Relaxed structures: amorphous Mg50Si40Al10 oxide

A learned potential made each cell by melting and quenching, and set its density. DFT then relaxed only the atoms.

A cell of the glass (Al4Mg16O48Si13), relaxed in r2SCAN:
81
Lattice="10.0281 0 0 0 10.0281 0 0 0 10.0281" pbc="T T T"
O 9.665 8.523 0.035
Al 0.603 2.519 0.085
Si 4.996 5.934 0.18
O 8.98 3.129 0.278
O 6.595 6.064 0.349
O 2.089 8.957 0.413
O 5.836 9.56 0.352
Si 7.567 2.538 0.824
Mg 0.991 7.137 0.838
O 4.499 4.533 0.878
O 4.213 7.216 0.871
Mg 8.147 5.087 1.169
O 3.556 1.482 1.289
Mg 3.827 9.352 1.275
O 7.835 1.006 1.421
Si 6.831 9.743 1.668
O 1.018 2.352 1.802
O 7.537 8.32 1.913
O 7.126 3.58 1.959
Si 2.539 2.074 2.388
O 1.792 6.361 2.533
O 9.21 6.262 2.551
Mg 5.244 3.887 2.725
O 5.73 0.133 2.795
Mg 3.761 6.774 2.76
Mg 9.888 1.211 3.051
O 3.383 8.684 3.233
O 3.184 3.257 3.271
O 2.004 0.884 3.43
Al 8.54 7.824 3.443
Si 0.557 6.046 3.522
O 5.373 5.742 3.594
O 9.062 9.519 3.599
O 5.815 2.495 4.101
Si 5.663 0.914 4.251
Si 2.873 9.782 4.278
O 0.742 4.718 4.451
O 0.098 7.198 4.596
O 9.048 1.926 4.715
O 7.303 7.42 4.766
O 4.191 0.562 4.935
Si 6.392 6.014 4.853
Mg 2.311 3.57 5.003
Al 8.505 0.3 5.069
O 7.598 4.928 5.064
O 6.777 0.325 5.225
Mg 7.396 2.983 5.213
O 2.01 9.542 5.586
Mg 9.416 5.228 5.874
O 5.407 6.068 6.169
Mg 1.059 7.955 6.296
O 9.231 9.509 6.4
O 1.941 2.183 6.609
O 3.203 4.49 6.681
O 2.943 7.076 6.732
Mg 8.013 8.038 6.774
Mg 0.703 0.637 6.884
Mg 3.584 0.742 7.011
Si 4.01 5.906 7.002
O 6.978 3.009 7.084
O 9.532 6.774 7.227
O 0.432 4.508 7.575
Al 1.984 3.6 7.679
O 1.415 9.113 7.999
O 6.633 0.601 8.069
O 4.523 2.173 8.079
Si 6.167 2.163 8.118
O 4.358 9.263 8.232
O 6.906 8.13 8.384
Si 0.173 5.9 8.473
O 4.435 5.984 8.611
Mg 2.959 7.842 8.634
Si 5.899 9.345 8.703
O 1.555 6.451 9.092
O 0.443 0.982 9.31
O 2.044 3.236 9.378
Si 0.83 9.441 9.492
O 6.39 2.55 9.729
O 9.207 5.881 9.741
Mg 3.994 2.881 9.905
Mg 7.939 7.498 9.962

A cell of the glass (Al2Mg17O48Si14), relaxed in r2SCAN:
81
Lattice="10.0602 0 0 0 10.0602 0 0 0 10.0602" pbc="T T T"
Si 2.283 7.442 0.161
O 2.561 5.854 0.278
O 6.557 3.682 0.412
O 9.018 5.541 0.449
O 0.639 7.694 0.38
O 2.029 3.423 0.557
Mg 9.9 3.819 0.723
O 6.592 0.05 0.909
O 3.781 1.204 0.961
O 2.867 8.712 1.011
Mg 0.967 9.549 1.128
Si 2.72 2.269 1.52
Mg 6.926 2.059 1.563
Mg 7.078 4.976 1.849
Al 2.453 4.9 1.895
O 9.033 2.389 2.027
Mg 4.795 9.694 2.021
O 1.468 1.39 2.196
O 0.772 4.994 2.517
O 3.3 3.317 2.626
O 3.323 6.106 2.715
O 6.045 6.466 2.662
O 9.724 9.906 2.697
Si 10.034 1.495 2.889
O 6.496 3.351 3.03
O 9.51 7.388 3.285
Si 4.591 6.773 3.393
O 5.523 0.823 3.52
O 4.338 8.399 3.498
Si 9.926 5.791 3.632
O 8.462 5.066 3.653
Mg 4.829 2.785 3.822
Si 9.172 8.849 3.857
O 7.61 9.204 4.104
O 10.033 1.799 4.474
Mg 7.761 3.277 4.499
Mg 6.836 6.027 4.472
Si 6.521 0.265 4.686
O 4.855 6.109 4.855
O 0.587 5.888 5.082
O 10.044 9.129 5.223
Mg 3.688 9.154 5.212
O 7.266 1.488 5.461
Al 0.592 0.687 5.737
O 2.367 0.828 5.693
O 4.191 2.857 5.705
O 6.729 4.454 5.812
O 5.622 9.555 5.843
O 7.73 6.751 6.217
O 2.458 8.009 6.229
Mg 4.77 4.863 6.436
Mg 0.452 7.445 6.377
Mg 1.036 4.567 6.498
Si 3.158 1.998 6.635
O 9.12 4.239 6.627
Si 7.806 5.217 6.806
Mg 6.371 8.003 7.064
Mg 5.914 0.948 7.345
O 9.877 0.982 7.293
O 2.064 3.015 7.283
O 4.774 6.965 7.346
O 2.513 5.628 7.372
Si 3.186 7.117 7.369
Mg 8.576 2.574 7.468
O 3.95 1.076 7.749
O 6.796 2.452 8.171
O 9.788 6.844 8.153
O 7.2 5.069 8.306
O 4.748 4.131 8.422
O 6.72 9.458 8.365
O 2.788 7.968 8.745
Si 0.005 1.123 8.944
Si 6.263 3.815 8.894
Mg 2.857 4.297 8.875
O 9.681 2.667 9.173
Mg 3.237 0.093 9.343
O 1.368 0.54 9.532
O 8.927 0.226 9.714
Si 9.338 6.907 9.707
Si 7.51 9.44 9.789
O 8.062 7.915 10.032

A cell of the glass (Al4Mg16O48Si13), relaxed in r2SCAN:
81
Lattice="10.0281 0 0 0 10.0281 0 0 0 10.0281" pbc="T T T"
O 5.683 2.08 0.071
Mg 0.014 2.502 0.08
O 8.381 3.575 0.129
O 7.946 9.186 0.238
O 3.863 0.231 0.269
Si 9.365 9.92 0.553
O 5.369 7.421 0.89
Si 4.789 1.146 1.191
Mg 7.368 2.091 1.168
Al 0.274 7.045 1.228
O 9.11 1.25 1.39
O 1.447 3.391 1.42
O 8.672 6.52 1.377
O 0.177 8.836 1.443
Al 3.326 3.657 1.704
Mg 8.282 4.697 1.769
O 3.926 5.272 1.849
Mg 7.238 7.852 1.788
O 5.929 0.467 2.108
O 3.98 2.134 2.179
Si 4.753 6.604 2.164
O 6.992 3.391 2.549
O 1.048 6.959 2.842
Si 0.921 3.451 2.979
O 3.694 7.619 2.954
O 6.068 6.388 3.053
O 9.712 4.419 3.215
Mg 9.809 8.581 3.488
O 2.365 3.964 3.629
Si 2.318 7.347 3.748
O 7.814 8.118 3.686
O 0.705 2.037 3.751
Mg 5.236 0.625 3.969
Si 6.917 3.28 4.144
Al 7.038 6.583 4.55
O 1.797 8.754 4.454
O 5.745 2.372 4.734
O 8.319 2.542 4.678
O 9.396 0.043 4.76
Si 9.609 1.609 4.825
O 7.119 4.759 4.775
O 2.493 6.232 4.909
O 3.521 0.771 4.959
Si 2.476 4.647 5.127
Mg 9.078 4.783 5.143
Mg 7.842 9.126 5.365
O 8.684 6.654 5.497
O 5.98 9.538 5.521
Si 2.687 9.594 5.608
O 1.07 4.202 5.876
O 3.748 4.16 5.935
O 5.812 6.909 5.941
Mg 4.292 2.271 6.023
O 3.684 8.415 6.124
O 0.02 1.875 6.419
Si 5.27 8.395 6.421
O 1.854 0.076 6.869
Si 0.271 3.368 7.093
O 8.919 4.151 7.095
Mg 4.701 5.472 7.096
Al 9.014 7.089 7.152
O 8.489 8.838 7.194
Mg 0.014 9.982 7.394
O 0.689 7.278 7.497
O 4.078 1.902 7.938
O 5.491 8.514 8.03
O 3 5.959 8.12
O 5.677 4.087 8.251
O 7.922 6.479 8.356
O 1.019 3.251 8.498
Si 1.9 7.106 8.536
Mg 7.686 4.58 8.6
Mg 2.665 0.435 8.676
Mg 7.302 8.272 8.707
Si 4.785 2.933 8.977
O 2.591 8.471 8.967
O 0.219 0.483 9.294
Mg 2.123 4.637 9.338
Mg 4.38 8.479 9.67
O 3.603 3.561 9.92
O 1.249 6.373 9.929

A cell of the glass (Al4Mg17O49Si13), relaxed in r2SCAN:
83
Lattice="10.0985 0 0 0 10.0985 0 0 0 10.0985" pbc="T T T"
Al 6.752 7.085 0.003
O 0.26 1.77 0.101
O 7.697 3.56 0.218
Mg 9.72 3.679 0.343
Al 3.844 3.845 0.353
Al 2.653 7.061 0.686
Si 1.834 1.614 0.786
O 0.958 7.393 0.775
Al 9.435 7.881 0.906
O 9.2 9.678 0.924
Si 4.97 9.38 0.96
O 2.443 3.092 1.118
O 6.716 5.801 1.21
O 6.167 8.272 1.197
O 3.538 8.595 1.168
O 5.288 3.473 1.379
Si 6.735 4.217 1.352
O 5.106 0.331 2.221
O 1.574 0.874 2.188
O 9.877 3.922 2.267
O 2.794 6.107 2.3
O 8.659 7.383 2.495
Mg 9.848 0.328 2.623
Mg 6.375 1.737 2.784
Mg 2.388 9.272 2.831
O 7.31 3.81 2.888
Mg 6.585 7.206 2.872
O 8.463 1.621 2.986
Mg 1.376 4.916 3.083
Si 8.811 3.183 3.202
O 0.536 8.832 3.37
O 5.223 5.992 3.633
Si 3.7 6.545 3.61
Si 9.701 7.584 3.763
O 3.684 8.142 3.775
Mg 3.339 2.216 4.207
O 1.712 3.272 4.168
O 0.409 6.256 4.16
Mg 4.851 9.681 4.175
O 6.43 8.6 4.485
O 2.947 0.347 4.565
O 5.489 1.588 4.552
O 9.272 3.395 4.816
O 3.021 5.84 4.905
O 8.877 7.996 5.1
Si 0.719 2.906 5.364
Mg 5.094 5.461 5.637
Si 7.339 7.96 5.655
O 0.842 1.334 5.756
O 6.948 6.392 5.834
Mg 1.529 6.831 5.783
Si 2.055 0.135 5.931
O 6.327 3.798 5.913
Mg 7.973 4.757 5.913
Si 5.466 2.441 5.974
O 3.915 2.942 5.958
O 1.499 8.752 6.237
O 1.061 3.849 6.683
O 7.491 8.702 7.088
O 2.968 0.469 7.223
O 0.084 6.267 7.151
O 5.943 1.618 7.322
O 3.942 5.611 7.329
Mg 3.041 3.881 7.409
O 8.689 4.084 7.605
Si 0.069 4.761 7.759
Mg 9.262 7.954 7.85
Mg 6.686 10.047 8.201
Mg 7.405 2.803 8.454
Mg 2.093 9.309 8.535
Mg 4.099 1.251 8.617
Si 4.107 6.457 8.673
O 0.135 9.528 8.658
O 5.628 6.95 8.817
O 4.028 3.145 8.894
O 2.963 7.587 8.912
O 8.139 1.04 8.968
O 0.732 4.561 9.175
O 8.403 7.408 9.641
O 5.274 10.038 9.591
Si 9.468 0.443 9.651
O 2.616 0.722 9.834
O 3.693 5.601 10.065

A cell of the glass (Al2Mg17O48Si14), relaxed in r2SCAN:
81
Lattice="10.0602 0 0 0 10.0602 0 0 0 10.0602" pbc="T T T"
Si 0 3.981 0.065
Si 0.222 6.976 0.285
O 4.487 8.769 0.256
O 9.115 2.49 0.359
O 7.365 0.751 0.459
O 8.638 4.875 0.543
O 4.266 1.015 1.241
Mg 3.067 2.567 1.296
O 1.085 3.626 1.294
Mg 7.091 4.076 1.583
Si 3.908 9.543 1.604
O 4.098 4.203 1.685
O 0.322 7.107 1.889
O 2.344 9.421 1.93
Mg 8.49 1.445 2.237
O 6.19 5.555 2.607
O 4.823 9.033 2.823
Si 0.907 3.406 2.919
Si 4.68 5.037 2.923
Mg 1.922 6.562 2.932
O 9.827 0.095 2.951
O 1.936 2.099 3
O 6.796 2.642 2.958
Al 1.47 0.372 3.081
Mg 9.43 8.247 3.193
O 9.446 3.008 3.263
O 3.836 6.352 3.308
Mg 5.891 7.453 3.276
O 1.378 4.738 3.725
O 7.638 8.115 3.876
O 4.778 3.965 4.217
Si 5.98 2.782 4.359
O 1.076 7.543 4.525
Mg 4.355 9.955 4.461
O 2.354 9.866 4.571
O 5.221 1.489 4.942
Mg 8.789 3.529 5.034
Mg 0.845 5.721 5.426
O 5.456 8.592 5.436
O 8.947 5.395 5.52
Si 1.697 8.708 5.53
Al 7.324 8.759 5.458
O 6.955 3.205 5.617
O 7.744 0.308 5.894
Mg 3.896 4.532 5.963
O 0.103 2.665 6.188
O 4.838 6.132 6.241
O 2.957 8.006 6.351
Si 4.585 7.66 6.475
O 0.596 9.353 6.48
Mg 9.454 0.846 6.649
Mg 6.33 1.363 6.695
O 1.984 4.636 6.703
O 8.031 7.751 6.714
Si 8.761 6.325 6.826
Si 1.234 3.23 7.207
O 0.238 6.66 7.235
O 2.456 2.137 7.256
O 4.773 3.497 7.345
Mg 6.684 3.907 7.731
O 5.074 8.199 7.923
O 7.904 5.477 7.974
O 4.828 1.033 8.09
Si 3.87 2.334 8.067
O 7.45 2.173 8.225
Mg 9.823 8.594 8.171
Mg 1.9 6.386 8.377
O 9.283 0.395 8.589
O 0.487 3.436 8.63
O 3.765 6.341 9.262
Si 8.333 1.431 9.385
Si 4.893 7.499 9.365
O 1.132 7.956 9.449
O 3.493 2.956 9.499
Si 7.586 5.882 9.605
O 6.423 4.553 9.731
O 8.76 7.165 9.72
O 0.81 5.509 9.845
Mg 5.538 0.578 9.859
Mg 4.462 4.611 9.852
O 6.339 6.988 9.879

A cell of the glass (Al4Mg16O48Si13), relaxed in r2SCAN:
81
Lattice="10.0281 0 0 0 10.0281 0 0 0 10.0281" pbc="T T T"
O 9.653 4.201 0.006
O 7.045 6.292 0.12
O 5.307 8.284 0.163
Si 6.831 7.949 0.46
O 6.196 1.749 0.616
Mg 0.271 2.263 0.787
Al 8.117 4.819 0.8
Si 1.023 9.112 0.898
O 2.657 9.302 0.944
O 3.882 4.644 1.135
O 0.414 0.395 1.647
O 0.606 7.754 1.568
O 7.428 8.314 1.89
O 7.181 3.694 2.038
Si 6.635 2.157 2.152
O 8.639 5.665 2.279
O 4.336 6.844 2.386
Si 3.669 5.381 2.568
Mg 9.093 7.532 2.617
O 0.428 2.984 2.732
O 7.668 1.096 2.752
O 4.817 9.564 2.776
Mg 2.882 0.045 2.917
Mg 9.44 0.643 3.317
O 5.443 2.171 3.252
O 2.235 5.419 3.303
Mg 0.172 4.997 3.355
Si 4.506 8.107 3.419
Mg 6.749 9.465 3.378
O 2.954 2.521 3.53
Mg 7.202 4.993 3.54
O 4.749 4.61 3.63
Si 1.373 2.498 3.952
Si 4.41 3.06 4.093
O 3.051 8.39 4.1
O 8.862 8.984 4.249
O 1.147 0.923 4.308
O 5.842 7.77 4.276
O 0.048 6.731 4.388
O 8.547 4.443 4.784
Mg 2.044 6.915 4.836
O 0.922 3.47 5.222
Si 9.381 7.85 5.361
O 8.786 1.949 5.584
O 4.408 2.953 5.681
Si 9.332 3.472 5.768
O 6.245 0.251 5.904
Mg 6.296 8.314 6.037
Mg 0.568 0.327 6.225
O 8.087 7.443 6.23
O 0.677 8.314 6.24
O 3.188 6.189 6.342
Al 7.647 1.017 6.583
Mg 3.201 4.191 6.923
Mg 4.93 1.511 7.066
O 8.888 0.047 7.295
O 9.306 3.882 7.335
O 1.709 1.237 7.371
O 5.551 7.254 7.443
Si 4.057 6.657 7.66
O 6.732 1.827 7.92
Mg 7.733 6.918 8.084
Mg 1.071 7.64 8.108
O 3.724 2.748 8.188
O 1.629 4.623 8.284
O 9.617 6.297 8.392
Si 0.052 4.743 8.516
O 4.249 5.263 8.485
O 3.071 7.684 8.539
Si 2.684 1.531 8.581
O 3.829 0.331 8.661
Al 8.942 9.881 9.003
O 7.759 8.599 9.288
O 0.507 9.172 9.346
Si 7.177 2.262 9.42
O 7.106 3.886 9.522
Mg 2.888 3.964 9.628
O 8.629 1.501 9.701
Al 3.806 8.919 9.66
O 1.999 2.144 9.931
Mg 5.47 5.047 9.936
